Relaxed surfaces of SrNi4O8 (R-3m)

Miller indices refer to the conventional cell with roughly a = 5.7 Å, c = 17.9 Å. A slab's termination, or an adsorbate's site, needn't be the most stable one. Unless it was free, the lattice is the bulk crystal's, which may come from another functional.

A (0001) slab with H added as an adsorbate (1 H, 16 Ni, 32 O and 4 Sr atoms, net moment 1 μB), relaxed in r2SCAN+U with the first 17 atoms held:
53
Lattice="5.6672 0 0 0 9.8158 0 0 0 27.347" pbc="T T F"
Sr 2.82 5.19 6.773
O 2.827 3.504 8.33
O 5.662 3.548 8.336
O 1.408 0.804 8.524
O 4.22 0.802 8.522
O 1.472 5.83 8.479
O 4.166 5.832 8.481
O 2.819 8.245 8.571
O 5.653 8.37 8.559
Ni 2.823 1.686 9.41
Ni 5.656 1.694 9.36
Ni 1.403 4.191 9.381
Ni 4.249 4.191 9.379
Ni 2.821 6.652 9.531
Ni 1.397 9.07 9.529
Ni 4.239 9.071 9.528
Ni 5.655 6.658 9.556
O 1.402 2.586 10.289
O 4.258 2.582 10.284
O 5.659 4.821 10.419
O 2.824 4.942 10.394
O 2.817 0.005 10.522
O 1.51 7.477 10.534
O 4.136 7.479 10.535
O 5.649 9.788 10.512
Sr 5.654 3.101 12.355
Sr 2.822 8.342 12.482
O 4.395 4.059 14.232
O 1.336 3.907 14.317
O 5.656 1.612 14.401
O 5.663 6.502 14.414
O 2.838 6.645 14.383
O 2.801 1.463 14.48
O 1.325 8.827 14.452
O 4.24 8.916 14.575
Ni 2.861 4.778 15.239
Ni 0.023 4.804 15.278
Ni 1.41 2.355 15.385
Ni 4.244 2.389 15.365
Ni 1.408 7.261 15.406
Ni 4.247 7.27 15.43
Ni 0.028 9.727 15.459
Ni 2.804 9.715 15.522
O 2.83 3.092 16.322
O 0.044 3.284 16.318
O 1.401 5.624 16.319
O 4.324 5.633 16.317
O 1.389 0.752 16.385
O 2.81 7.998 16.431
O 0.006 7.905 16.503
O 4.375 0.727 16.563
H 4.654 0.948 17.455
Sr 0.054 6.13 18.015

A (0001) slab with H added as an adsorbate (1 H, 16 Ni, 32 O and 4 Sr atoms, net moment 1 μB), relaxed in r2SCAN+U with the first 17 atoms held:
53
Lattice="5.6672 0 0 0 9.8158 0 0 0 27.347" pbc="T T F"
Sr 2.82 5.19 6.773
O 2.827 3.504 8.33
O 5.662 3.548 8.336
O 1.408 0.804 8.524
O 4.22 0.802 8.522
O 1.472 5.83 8.479
O 4.166 5.832 8.481
O 2.819 8.245 8.571
O 5.653 8.37 8.559
Ni 2.823 1.686 9.41
Ni 5.656 1.694 9.36
Ni 1.403 4.191 9.381
Ni 4.249 4.191 9.379
Ni 2.821 6.652 9.531
Ni 1.397 9.07 9.529
Ni 4.239 9.071 9.528
Ni 5.655 6.658 9.556
O 1.4 2.587 10.289
O 4.261 2.583 10.285
O 5.659 4.824 10.417
O 2.824 4.942 10.395
O 2.817 0.002 10.525
O 1.509 7.476 10.535
O 4.134 7.479 10.537
O 5.649 9.787 10.51
Sr 0.001 3.129 12.361
Sr 2.811 8.328 12.485
O 0.161 1.56 14.24
O 2.828 1.651 14.342
O 1.32 3.964 14.345
O 4.337 3.981 14.34
O 2.829 6.617 14.432
O 5.665 6.494 14.465
O 4.231 8.845 14.542
O 1.424 8.847 14.552
Ni 1.407 2.346 15.313
Ni 4.272 2.354 15.306
Ni 0 4.784 15.342
Ni 2.831 4.817 15.31
Ni 0.011 9.751 15.41
Ni 1.419 7.253 15.469
Ni 4.24 7.251 15.467
Ni 2.842 9.74 15.47
O 1.431 0.813 16.335
O 4.292 0.787 16.312
O 0.009 3.173 16.281
O 1.35 5.624 16.395
O 4.321 5.613 16.394
O 2.707 3.107 16.455
O 2.829 7.9 16.511
O 5.658 7.956 16.506
H 2.629 2.645 17.295
Sr 0.002 6.316 18.073

A (0001) slab with H added as an adsorbate (1 H, 16 Ni, 32 O and 4 Sr atoms, net moment 1 μB), relaxed in r2SCAN+U with the first 17 atoms held:
53
Lattice="5.6672 0 0 0 9.8158 0 0 0 27.347" pbc="T T F"
Sr 2.82 5.19 6.773
O 2.827 3.504 8.33
O 5.662 3.548 8.336
O 1.408 0.804 8.524
O 4.22 0.802 8.522
O 1.472 5.83 8.479
O 4.166 5.832 8.481
O 2.819 8.245 8.571
O 5.653 8.37 8.559
Ni 2.823 1.686 9.41
Ni 5.656 1.694 9.36
Ni 1.403 4.191 9.381
Ni 4.249 4.191 9.379
Ni 2.821 6.652 9.531
Ni 1.397 9.07 9.529
Ni 4.239 9.071 9.528
Ni 5.655 6.658 9.556
O 1.398 2.587 10.293
O 4.26 2.583 10.286
O 5.658 4.822 10.419
O 2.825 4.942 10.395
O 2.817 0.004 10.522
O 1.51 7.477 10.534
O 4.139 7.476 10.531
O 5.648 9.786 10.511
Sr 5.632 3.151 12.396
Sr 2.851 8.322 12.46
O 2.944 1.46 14.38
O 5.637 1.657 14.398
O 4.298 3.912 14.375
O 1.263 3.972 14.367
O 2.829 6.672 14.397
O 5.66 6.681 14.384
O 1.456 8.947 14.477
O 4.244 8.963 14.502
Ni 2.8 4.815 15.318
Ni 5.624 4.872 15.313
Ni 4.199 2.346 15.399
Ni 1.392 2.377 15.375
Ni 1.412 7.344 15.405
Ni 4.245 7.351 15.406
Ni 0.003 9.786 15.418
Ni 2.839 9.77 15.451
O 1.418 0.738 16.347
O 2.794 3.074 16.344
O 4.273 5.752 16.347
O 4.212 0.776 16.393
O 1.343 5.747 16.36
O 2.825 8.108 16.413
O 5.665 8.034 16.454
O 5.482 3.122 16.565
H 5.41 2.611 17.379
Sr 5.639 6.376 18.028

A (0001) slab with H added as an adsorbate (1 H, 16 Ni, 32 O and 4 Sr atoms, net moment 3 μB), relaxed in r2SCAN+U with the first 17 atoms held:
53
Lattice="5.6672 0 0 0 9.8158 0 0 0 27.347" pbc="T T F"
Sr 2.82 5.19 6.773
O 2.827 3.504 8.33
O 5.662 3.548 8.336
O 1.408 0.804 8.524
O 4.22 0.802 8.522
O 1.472 5.83 8.479
O 4.166 5.832 8.481
O 2.819 8.245 8.571
O 5.653 8.37 8.559
Ni 2.823 1.686 9.41
Ni 5.656 1.694 9.36
Ni 1.403 4.191 9.381
Ni 4.249 4.191 9.379
Ni 2.821 6.652 9.531
Ni 1.397 9.07 9.529
Ni 4.239 9.071 9.528
Ni 5.655 6.658 9.556
O 1.399 2.586 10.293
O 4.26 2.582 10.286
O 5.658 4.817 10.423
O 2.824 4.943 10.393
O 2.817 0.008 10.518
O 1.511 7.479 10.534
O 4.137 7.478 10.532
O 5.648 9.788 10.513
Sr 5.645 3.077 12.381
Sr 2.849 8.353 12.466
O 1.459 3.823 14.277
O 4.14 3.77 14.316
O 2.82 6.639 14.299
O 5.649 6.62 14.328
O 2.957 1.347 14.417
O 5.633 1.599 14.418
O 1.425 8.893 14.525
O 4.247 8.883 14.542
Ni 5.639 4.791 15.096
Ni 2.804 4.703 15.225
Ni 1.409 2.293 15.37
Ni 4.189 2.265 15.42
Ni 1.414 7.243 15.37
Ni 4.224 7.242 15.374
Ni 2.838 9.678 15.498
Ni 5.666 9.692 15.475
O 1.489 5.604 16.217
O 4.127 5.603 16.213
O 1.411 0.678 16.392
O 4.241 0.69 16.427
O 2.787 2.997 16.357
O 2.815 7.992 16.399
O 5.654 7.803 16.484
O 5.458 3.104 16.633
H 5.561 2.388 17.277
Sr 5.626 5.817 17.857

A (0001) slab with H added as an adsorbate (1 H, 16 Ni, 32 O and 4 Sr atoms, net moment 3 μB), relaxed in r2SCAN+U with the first 17 atoms held:
53
Lattice="5.6672 0 0 0 9.8158 0 0 0 27.347" pbc="T T F"
Sr 2.82 5.19 6.773
O 2.827 3.504 8.33
O 5.662 3.548 8.336
O 1.408 0.804 8.524
O 4.22 0.802 8.522
O 1.472 5.83 8.479
O 4.166 5.832 8.481
O 2.819 8.245 8.571
O 5.653 8.37 8.559
Ni 2.823 1.686 9.41
Ni 5.656 1.694 9.36
Ni 1.403 4.191 9.381
Ni 4.249 4.191 9.379
Ni 2.821 6.652 9.531
Ni 1.397 9.07 9.529
Ni 4.239 9.071 9.528
Ni 5.655 6.658 9.556
O 1.396 2.589 10.294
O 4.261 2.584 10.286
O 5.658 4.836 10.407
O 2.825 4.94 10.398
O 1.511 7.475 10.535
O 4.139 7.475 10.531
O 2.818 9.807 10.533
O 5.648 9.787 10.506
Sr 5.633 3.251 12.33
Sr 2.854 8.23 12.52
O 0.011 1.783 14.302
O 2.872 1.829 14.275
O 1.327 4.11 14.28
O 4.323 4.148 14.373
O 1.466 9.092 14.445
O 5.614 6.541 14.472
O 3.001 6.558 14.503
O 4.254 8.902 14.542
Ni 2.856 0.106 15.338
Ni 1.441 2.515 15.269
Ni 4.274 2.508 15.301
Ni 2.888 4.907 15.344
Ni 0.033 0.048 15.383
Ni 0.044 4.899 15.357
Ni 1.47 7.398 15.44
Ni 4.335 7.32 15.545
O 2.849 3.275 16.232
O 4.269 0.92 16.265
O 1.462 0.962 16.25
O 0.037 3.27 16.269
O 1.457 5.551 16.378
O 4.448 5.7 16.486
O 5.644 8.16 16.585
O 3.024 7.958 16.819
H 3.419 8.763 17.191
Sr 0.304 6.497 18.066

A (0001) slab with H added as an adsorbate (1 H, 16 Ni, 32 O and 4 Sr atoms, net moment 3 μB), relaxed in r2SCAN+U with the first 17 atoms held:
53
Lattice="5.6672 0 0 0 9.8158 0 0 0 27.347" pbc="T T F"
Sr 2.82 5.19 6.773
O 2.827 3.504 8.33
O 5.662 3.548 8.336
O 1.408 0.804 8.524
O 4.22 0.802 8.522
O 1.472 5.83 8.479
O 4.166 5.832 8.481
O 2.819 8.245 8.571
O 5.653 8.37 8.559
Ni 2.823 1.686 9.41
Ni 5.656 1.694 9.36
Ni 1.403 4.191 9.381
Ni 4.249 4.191 9.379
Ni 2.821 6.652 9.531
Ni 1.397 9.07 9.529
Ni 4.239 9.071 9.528
Ni 5.655 6.658 9.556
O 1.398 2.588 10.292
O 4.263 2.585 10.288
O 5.658 4.836 10.406
O 2.824 4.941 10.398
O 1.509 7.474 10.532
O 4.136 7.476 10.534
O 2.817 9.806 10.534
O 5.649 9.787 10.506
Sr 5.653 3.259 12.335
Sr 2.825 8.229 12.513
O 0.004 1.738 14.306
O 2.841 1.762 14.29
O 1.338 4.057 14.301
O 4.309 4.088 14.327
O 0.019 6.406 14.338
O 2.84 6.576 14.539
O 4.209 8.929 14.541
O 1.468 8.951 14.539
Ni 1.42 2.472 15.285
Ni 4.257 2.472 15.289
Ni 0.011 4.861 15.315
Ni 2.843 4.88 15.337
Ni 0.009 0.014 15.396
Ni 2.844 0.062 15.387
Ni 1.417 7.307 15.481
Ni 4.271 7.307 15.484
O 2.838 3.265 16.219
O 1.437 0.908 16.281
O 4.257 0.905 16.276
O 0.005 3.23 16.267
O 1.355 5.58 16.374
O 4.376 5.637 16.402
O 0.013 8.045 16.454
O 2.782 7.856 17.097
H 2.69 8.763 17.42
Sr 0.087 6.464 18.068

A (0001) slab with H added as an adsorbate (1 H, 16 Ni, 32 O and 4 Sr atoms, net moment 1 μB), relaxed in r2SCAN+U with the first 17 atoms held:
53
Lattice="5.6672 0 0 0 9.8158 0 0 0 27.347" pbc="T T F"
Sr 2.82 5.19 6.773
O 2.827 3.504 8.33
O 5.662 3.548 8.336
O 1.408 0.804 8.524
O 4.22 0.802 8.522
O 1.472 5.83 8.479
O 4.166 5.832 8.481
O 2.819 8.245 8.571
O 5.653 8.37 8.559
Ni 2.823 1.686 9.41
Ni 5.656 1.694 9.36
Ni 1.403 4.191 9.381
Ni 4.249 4.191 9.379
Ni 2.821 6.652 9.531
Ni 1.397 9.07 9.529
Ni 4.239 9.071 9.528
Ni 5.655 6.658 9.556
O 1.401 2.587 10.288
O 4.262 2.584 10.286
O 5.658 4.83 10.411
O 2.824 4.941 10.396
O 1.508 7.475 10.532
O 4.135 7.477 10.537
O 2.816 9.813 10.529
O 5.649 9.787 10.509
Sr 0.017 3.191 12.343
Sr 2.804 8.277 12.501
O 0.026 1.705 14.315
O 2.855 1.749 14.312
O 1.348 4.022 14.318
O 4.384 4.049 14.306
O 0.161 6.511 14.408
O 2.821 6.71 14.495
O 4.224 8.951 14.543
O 1.434 8.915 14.576
Ni 1.443 2.451 15.316
Ni 4.27 2.457 15.307
Ni 0.04 4.86 15.316
Ni 2.865 4.868 15.307
Ni 0.005 0.014 15.418
Ni 2.846 0.057 15.398
Ni 1.4 7.309 15.519
Ni 4.263 7.338 15.471
O 1.437 0.876 16.313
O 4.267 0.894 16.296
O 2.858 3.143 16.287
O 0.017 3.257 16.277
O 1.359 5.66 16.389
O 4.371 5.68 16.372
O 5.651 8.027 16.527
O 2.611 7.932 16.897
H 2.278 8.779 17.237
Sr 0.014 6.347 18.086

A (0001) slab with H added as an adsorbate (1 H, 16 Ni, 32 O and 4 Sr atoms, net moment 1 μB), relaxed in r2SCAN+U with the first 17 atoms held:
53
Lattice="5.6672 0 0 0 9.8158 0 0 0 27.347" pbc="T T F"
Sr 2.82 5.19 6.773
O 2.827 3.504 8.33
O 5.662 3.548 8.336
O 1.408 0.804 8.524
O 4.22 0.802 8.522
O 1.472 5.83 8.479
O 4.166 5.832 8.481
O 2.819 8.245 8.571
O 5.653 8.37 8.559
Ni 2.823 1.686 9.41
Ni 5.656 1.694 9.36
Ni 1.403 4.191 9.381
Ni 4.249 4.191 9.379
Ni 2.821 6.652 9.531
Ni 1.397 9.07 9.529
Ni 4.239 9.071 9.528
Ni 5.655 6.658 9.556
O 1.403 2.586 10.285
O 4.267 2.586 10.289
O 5.659 4.834 10.408
O 2.823 4.942 10.397
O 1.506 7.473 10.53
O 4.133 7.477 10.539
O 2.815 9.81 10.531
O 5.65 9.786 10.507
Sr 0.076 3.234 12.339
Sr 2.776 8.263 12.5
O 4.35 4.029 14.249
O 0.037 1.701 14.29
O 2.861 1.701 14.287
O 1.531 4.003 14.265
O 0.058 6.536 14.416
O 2.715 6.617 14.512
O 4.179 8.92 14.538
O 1.39 8.888 14.58
Ni 1.456 2.444 15.273
Ni 4.277 2.45 15.258
Ni 2.812 4.853 15.302
Ni 5.662 4.856 15.286
Ni 2.815 0.037 15.398
Ni 5.639 9.812 15.411
Ni 1.309 7.289 15.536
Ni 4.162 7.313 15.476
O 0.025 3.226 16.225
O 2.874 3.212 16.217
O 1.416 0.878 16.297
O 4.251 0.894 16.275
O 1.268 5.655 16.419
O 4.08 5.677 16.398
O 5.563 7.996 16.539
O 2.526 7.969 16.879
H 2.152 8.796 17.224
Sr 5.472 6.256 18.054

A (0001) slab with H added as an adsorbate (1 H, 16 Ni, 32 O and 4 Sr atoms, net moment 1 μB), relaxed in r2SCAN+U with the first 17 atoms held:
53
Lattice="5.6672 0 0 0 9.8158 0 0 0 27.347" pbc="T T F"
Sr 2.82 5.19 6.773
O 2.827 3.504 8.33
O 5.662 3.548 8.336
O 1.408 0.804 8.524
O 4.22 0.802 8.522
O 1.472 5.83 8.479
O 4.166 5.832 8.481
O 2.819 8.245 8.571
O 5.653 8.37 8.559
Ni 2.823 1.686 9.41
Ni 5.656 1.694 9.36
Ni 1.403 4.191 9.381
Ni 4.249 4.191 9.379
Ni 2.821 6.652 9.531
Ni 1.397 9.07 9.529
Ni 4.239 9.071 9.528
Ni 5.655 6.658 9.556
O 1.397 2.588 10.294
O 4.262 2.585 10.288
O 5.658 4.832 10.412
O 2.824 4.94 10.397
O 1.509 7.475 10.533
O 4.137 7.476 10.532
O 2.817 9.813 10.528
O 5.649 9.786 10.508
Sr 5.649 3.238 12.354
Sr 2.831 8.281 12.502
O 2.829 1.6 14.327
O 5.664 1.627 14.315
O 1.318 3.917 14.373
O 4.313 3.912 14.376
O 5.626 6.322 14.437
O 2.854 6.567 14.435
O 4.298 8.778 14.492
O 1.469 8.905 14.498
Ni 1.394 2.301 15.315
Ni 4.27 2.294 15.319
Ni 2.811 4.803 15.33
Ni 5.653 4.727 15.389
Ni 4.276 7.199 15.446
Ni 0.027 9.683 15.407
Ni 1.457 7.207 15.456
Ni 2.861 9.671 15.461
O 4.273 0.722 16.31
O 1.405 0.767 16.324
O 5.661 3.077 16.314
O 2.837 2.95 16.38
O 4.313 5.567 16.413
O 1.31 5.464 16.478
O 0.044 7.923 16.45
O 2.968 7.937 16.536
H 2.803 2.409 17.184
Sr 5.647 6.377 18.072

A (0001) slab with H added as an adsorbate (1 H, 16 Ni, 32 O and 4 Sr atoms, net moment 3 μB), relaxed in r2SCAN+U with the first 17 atoms held:
53
Lattice="5.6672 0 0 0 9.8158 0 0 0 27.347" pbc="T T F"
Sr 2.82 5.19 6.773
O 2.827 3.504 8.33
O 5.662 3.548 8.336
O 1.408 0.804 8.524
O 4.22 0.802 8.522
O 1.472 5.83 8.479
O 4.166 5.832 8.481
O 2.819 8.245 8.571
O 5.653 8.37 8.559
Ni 2.823 1.686 9.41
Ni 5.656 1.694 9.36
Ni 1.403 4.191 9.381
Ni 4.249 4.191 9.379
Ni 2.821 6.652 9.531
Ni 1.397 9.07 9.529
Ni 4.239 9.071 9.528
Ni 5.655 6.658 9.556
O 1.396 2.589 10.294
O 4.261 2.584 10.286
O 5.658 4.836 10.406
O 2.825 4.941 10.398
O 1.51 7.475 10.534
O 4.138 7.475 10.532
O 2.818 9.807 10.534
O 5.648 9.787 10.506
Sr 5.637 3.26 12.333
Sr 2.848 8.232 12.514
O 0.009 1.744 14.305
O 2.861 1.768 14.29
O 1.34 4.043 14.277
O 0.05 6.416 14.34
O 4.307 4.112 14.353
O 2.885 6.59 14.537
O 1.489 8.959 14.529
O 4.232 8.93 14.553
Ni 1.432 2.476 15.279
Ni 4.269 2.476 15.299
Ni 0.04 4.868 15.314
Ni 2.876 4.882 15.335
Ni 0.026 0.019 15.395
Ni 2.86 0.069 15.386
Ni 1.45 7.316 15.464
Ni 4.303 7.31 15.504
O 2.844 3.259 16.226
O 1.447 0.91 16.277
O 4.271 0.912 16.282
O 0.025 3.236 16.266
O 1.422 5.565 16.332
O 4.447 5.664 16.437
O 0.049 8.051 16.453
O 2.756 7.831 17.13
H 2.698 8.748 17.432
Sr 0.264 6.489 18.067

A (0001) slab with H added as an adsorbate (1 H, 16 Ni, 32 O and 4 Sr atoms, net moment 1 μB), relaxed in r2SCAN+U with the first 17 atoms held:
53
Lattice="5.6672 0 0 0 9.8158 0 0 0 27.347" pbc="T T F"
Sr 2.82 5.19 6.773
O 2.827 3.504 8.33
O 5.662 3.548 8.336
O 1.408 0.804 8.524
O 4.22 0.802 8.522
O 1.472 5.83 8.479
O 4.166 5.832 8.481
O 2.819 8.245 8.571
O 5.653 8.37 8.559
Ni 2.823 1.686 9.41
Ni 5.656 1.694 9.36
Ni 1.403 4.191 9.381
Ni 4.249 4.191 9.379
Ni 2.821 6.652 9.531
Ni 1.397 9.07 9.529
Ni 4.239 9.071 9.528
Ni 5.655 6.658 9.556
O 1.4 2.586 10.29
O 4.26 2.583 10.284
O 5.658 4.825 10.416
O 2.824 4.942 10.395
O 2.816 0.002 10.525
O 1.51 7.477 10.536
O 4.136 7.477 10.536
O 5.649 9.787 10.51
Sr 5.659 3.135 12.361
Sr 2.833 8.328 12.485
O 5.518 1.565 14.24
O 2.848 1.644 14.346
O 1.322 3.979 14.346
O 4.339 3.961 14.343
O 2.822 6.614 14.43
O 5.655 6.491 14.467
O 1.405 8.837 14.53
O 4.218 8.854 14.556
Ni 1.396 2.349 15.308
Ni 4.265 2.344 15.313
Ni 2.832 4.816 15.313
Ni 5.662 4.783 15.346
Ni 5.652 9.748 15.41
Ni 1.41 7.251 15.463
Ni 4.231 7.252 15.47
Ni 2.819 9.738 15.469
O 1.392 0.775 16.31
O 4.262 0.815 16.338
O 5.656 3.17 16.285
O 2.954 3.106 16.442
O 1.346 5.617 16.399
O 4.315 5.621 16.398
O 2.815 7.906 16.505
O 5.657 7.956 16.504
H 3.08 2.723 17.314
Sr 5.667 6.325 18.073

A (0001) slab (16 Ni, 32 O and 4 Sr atoms, net moment 2 μB), relaxed in r2SCAN+U with the first 17 atoms held:
52
Lattice="5.6672 0 0 0 9.8158 0 0 0 27.347" pbc="T T F"
Sr 2.82 5.19 6.773
O 2.827 3.504 8.33
O 5.662 3.548 8.336
O 1.408 0.804 8.524
O 4.22 0.802 8.522
O 1.472 5.83 8.479
O 4.166 5.832 8.481
O 2.819 8.245 8.571
O 5.653 8.37 8.559
Ni 2.823 1.686 9.41
Ni 5.656 1.694 9.36
Ni 1.403 4.191 9.381
Ni 4.249 4.191 9.379
Ni 2.821 6.652 9.531
Ni 1.397 9.07 9.529
Ni 4.239 9.071 9.528
Ni 5.655 6.658 9.556
O 1.398 2.588 10.292
O 4.261 2.584 10.286
O 5.658 4.833 10.409
O 2.825 4.941 10.397
O 1.51 7.476 10.534
O 4.137 7.476 10.533
O 2.817 9.81 10.531
O 5.649 9.787 10.507
Sr 5.656 3.224 12.332
Sr 2.839 8.27 12.51
O 0.014 1.711 14.31
O 2.864 1.72 14.317
O 1.352 4.026 14.285
O 4.331 4.088 14.334
O 0.135 6.447 14.369
O 2.869 6.551 14.476
O 1.421 8.876 14.516
O 4.209 8.928 14.56
Ni 1.437 2.442 15.286
Ni 4.271 2.443 15.301
Ni 0.052 4.852 15.311
Ni 2.881 4.859 15.308
Ni 1.439 7.288 15.441
Ni 0.004 9.808 15.409
Ni 4.266 7.3 15.482
Ni 2.829 9.781 15.493
O 2.851 3.249 16.218
O 1.425 0.886 16.289
O 4.284 0.91 16.304
O 0.027 3.23 16.262
O 1.439 5.605 16.328
O 4.421 5.643 16.411
O 0.028 8.011 16.453
O 2.679 8.019 16.596
Sr 0.188 6.441 18.052

A (0001) slab with H added as an adsorbate (1 H, 16 Ni, 32 O and 4 Sr atoms, net moment 3.9 μB), relaxed in RPBE with the first 35 atoms held:
53
Lattice="5.8014 0 0 0 10.0608 0 0 0 27.4453" pbc="T T F"
Sr 2.901 5.17 6.785
O 0 3.38 8.426
O 2.901 3.484 8.354
O 1.468 0.808 8.546
O 4.333 0.808 8.546
O 1.491 5.898 8.453
O 4.311 5.898 8.453
O 2.901 8.405 8.55
O 0 8.446 8.58
Ni 0 1.68 9.42
Ni 1.45 4.214 9.415
Ni 4.351 4.214 9.415
Ni 2.901 1.672 9.471
Ni 2.901 6.749 9.509
Ni 0 6.766 9.531
Ni 1.456 9.242 9.518
Ni 4.346 9.242 9.518
O 1.439 2.567 10.38
O 4.362 2.567 10.38
O 0 4.983 10.415
O 2.901 5.04 10.412
O 0 0.031 10.456
O 1.519 7.593 10.522
O 4.283 7.593 10.522
O 2.901 9.971 10.544
Sr 0 3.345 12.416
Sr 2.901 8.37 12.529
O 0 1.743 14.401
O 1.382 4.121 14.424
O 4.419 4.121 14.424
O 2.901 1.623 14.489
O 0 6.674 14.533
O 2.901 6.732 14.53
O 1.461 9.147 14.566
O 4.34 9.147 14.566
Ni 1.457 2.478 15.432
Ni 4.361 2.521 15.424
Ni 0.007 4.977 15.436
Ni 2.899 4.963 15.411
Ni 1.45 7.506 15.527
Ni 4.348 7.504 15.531
Ni 0.045 10.041 15.475
Ni 2.89 10.024 15.538
O 1.466 0.844 16.417
O 0.021 3.339 16.408
O 2.906 3.282 16.373
O 4.412 0.91 16.523
O 1.417 5.816 16.496
O 4.393 5.823 16.494
O 2.893 8.298 16.536
O 5.796 8.25 16.599
H 4.498 1.087 17.475
Sr 0.012 6.542 18.147

A (0001) slab (16 Ni, 32 O and 4 Sr atoms, net moment 3.5 μB), relaxed in RPBE with the first 35 atoms held:
52
Lattice="5.8014 0 0 0 10.0608 0 0 0 27.4453" pbc="T T F"
Sr 2.901 5.17 6.785
O 0 3.38 8.426
O 2.901 3.484 8.354
O 1.468 0.808 8.546
O 4.333 0.808 8.546
O 1.491 5.898 8.453
O 4.311 5.898 8.453
O 2.901 8.405 8.55
O 0 8.446 8.58
Ni 0 1.68 9.42
Ni 1.45 4.214 9.415
Ni 4.351 4.214 9.415
Ni 2.901 1.672 9.471
Ni 2.901 6.749 9.509
Ni 0 6.766 9.531
Ni 1.456 9.242 9.518
Ni 4.346 9.242 9.518
O 1.439 2.567 10.38
O 4.362 2.567 10.38
O 0 4.983 10.415
O 2.901 5.04 10.412
O 0 0.031 10.456
O 1.519 7.593 10.522
O 4.283 7.593 10.522
O 2.901 9.971 10.544
Sr 0 3.345 12.416
Sr 2.901 8.37 12.529
O 0 1.743 14.401
O 1.382 4.121 14.424
O 4.419 4.121 14.424
O 2.901 1.623 14.489
O 0 6.674 14.533
O 2.901 6.732 14.53
O 1.461 9.147 14.566
O 4.34 9.147 14.566
Ni 1.445 2.473 15.427
Ni 4.357 2.473 15.428
Ni 2.901 4.948 15.413
Ni 0.001 4.965 15.436
Ni 1.45 7.501 15.53
Ni 4.351 7.501 15.531
Ni 0.001 10.044 15.473
Ni 2.902 10.034 15.526
O 1.433 0.847 16.399
O 4.37 0.844 16.401
O 0.001 3.308 16.396
O 2.899 3.268 16.365
O 1.413 5.815 16.492
O 4.391 5.816 16.493
O 2.9 8.333 16.52
O 5.8 8.231 16.594
Sr 0.003 6.543 18.16

A (0001) slab with CO added as an adsorbate (1 C, 32 Ni, 65 O and 8 Sr atoms, net moment 2 μB), relaxed in r2SCAN+U with the first 34 atoms held:
106
Lattice="5.6672 9.8158 0 -5.6672 9.8158 0 0 0 27.347" pbc="T T F"
Sr -2.829 5.124 6.781
Sr 2.838 5.124 6.781
O 0.006 3.514 8.367
O -2.827 13.283 8.364
O 0.006 13.33 8.367
O 2.839 13.283 8.364
O -1.483 5.796 8.477
O 1.491 5.796 8.477
O -1.483 15.612 8.477
O 1.491 15.612 8.477
O -2.829 8.225 8.571
O 2.838 8.225 8.571
O 0.004 8.357 8.557
O -4.235 10.611 8.555
O -1.424 10.61 8.555
O 1.43 10.61 8.556
O 4.241 10.61 8.556
O 0.003 18.174 8.557
Ni 0.005 1.675 9.404
Ni -1.406 4.167 9.403
Ni 1.417 4.167 9.402
Ni 0.005 11.49 9.404
Ni -1.405 13.983 9.403
Ni 1.416 13.983 9.403
Ni -2.83 6.627 9.524
Ni 0.004 6.637 9.54
Ni 2.838 6.627 9.524
Ni -4.251 9.047 9.535
Ni -1.409 9.047 9.536
Ni 1.416 9.047 9.535
Ni 4.258 9.047 9.537
Ni -2.827 11.483 9.453
Ni 2.837 11.483 9.454
Ni 0.004 16.453 9.539
O -1.396 2.568 10.329
O 1.412 2.569 10.326
O -1.398 12.385 10.328
O 1.403 12.387 10.335
O 0.006 4.82 10.422
O -2.828 4.931 10.406
O 2.839 4.932 10.409
O 0.004 14.635 10.427
O -4.141 7.45 10.529
O -1.515 7.447 10.528
O 1.524 7.445 10.527
O 4.155 7.444 10.526
O 0.004 9.75 10.525
O -2.83 9.782 10.541
O 2.837 9.776 10.55
O 0.003 19.567 10.524
Sr 0.051 3.215 12.374
Sr -0.071 13.035 12.388
Sr 2.847 8.208 12.484
Sr -2.804 8.266 12.519
O 0.031 1.682 14.334
O -1.324 4.006 14.337
O 1.46 3.954 14.251
O -2.813 11.521 14.348
O -1.448 13.843 14.338
O -2.951 6.616 14.405
O 2.847 11.345 14.43
O -0.007 11.506 14.36
O 1.327 13.798 14.355
O 0.149 6.481 14.455
O 2.921 6.534 14.501
O 1.497 8.887 14.517
O 4.262 8.905 14.533
O -1.412 9.064 14.507
O 0.032 16.363 14.527
O -4.212 8.917 14.564
Ni 0.076 4.826 15.296
Ni 4.27 12.223 15.339
Ni -4.227 12.253 15.305
Ni -1.412 12.254 15.335
Ni 2.843 14.649 15.275
Ni -1.369 7.331 15.392
Ni -5.638 9.804 15.436
Ni 0.02 9.798 15.438
Ni 1.429 12.21 15.357
Ni -2.803 14.657 15.356
Ni 0.008 14.652 15.375
Ni 1.481 7.293 15.476
Ni 2.864 9.773 15.464
Ni -2.808 9.867 15.451
Ni -1.368 17.124 15.512
Ni 1.416 17.144 15.487
O 0.009 3.233 16.26
O 1.448 10.614 16.334
O 4.268 10.643 16.332
O -4.244 10.693 16.336
O 2.853 12.93 16.294
O 0.022 13.028 16.302
O -2.832 13.054 16.267
O 1.423 5.652 16.411
O -1.407 10.717 16.352
O 0.173 8.046 16.534
O 2.892 8.13 16.455
O -1.267 15.531 16.498
O -0.007 17.865 16.535
O 1.617 15.673 16.649
O -2.935 7.802 16.738
O -1.766 5.83 16.896
C -2.877 6.492 17.368
Sr 0.046 6.471 18.179
Sr 0.1 16.351 18.311
O -3.055 6.517 18.652
